Relaxed crystal structures

Ca2Ir (Fm-3m), relaxed in r2SCAN+rVV10:
{"group": "Fm-3m", "cell": {"a": 6.798}, "sites": [["Ca", "8c", 0.25, 0.25, 0.25], ["Ir", "4a", 0, 0, 0]]}

Ca2N (Pa-3), relaxed in r2SCAN+rVV10:
{"group": "Pa-3", "cell": {"a": 6.096}, "sites": [["N", "4a", 0, 0, 0], ["Ca", "8c", 0.3097, 0.3097, 0.3097]]}

Ba2O (Pa-3), relaxed in r2SCAN:
{"group": "Pa-3", "cell": {"a": 6.93}, "sites": [["O", "4a", 0, 0, 0], ["Ba", "8c", 0.3155, 0.3155, 0.3155]]}

PdGe2 (Pa-3), relaxed in r2SCAN+rVV10:
{"group": "Pa-3", "cell": {"a": 6.044}, "sites": [["Pd", "4a", 0, 0, 0], ["Ge", "8c", 0.3794, 0.3794, 0.3794]]}

ScTe2 (Pa-3), relaxed in r2SCAN+rVV10:
{"group": "Pa-3", "cell": {"a": 7.084}, "sites": [["Sc", "4a", 0, 0, 0], ["Te", "8c", 0.3704, 0.3704, 0.3704]]}
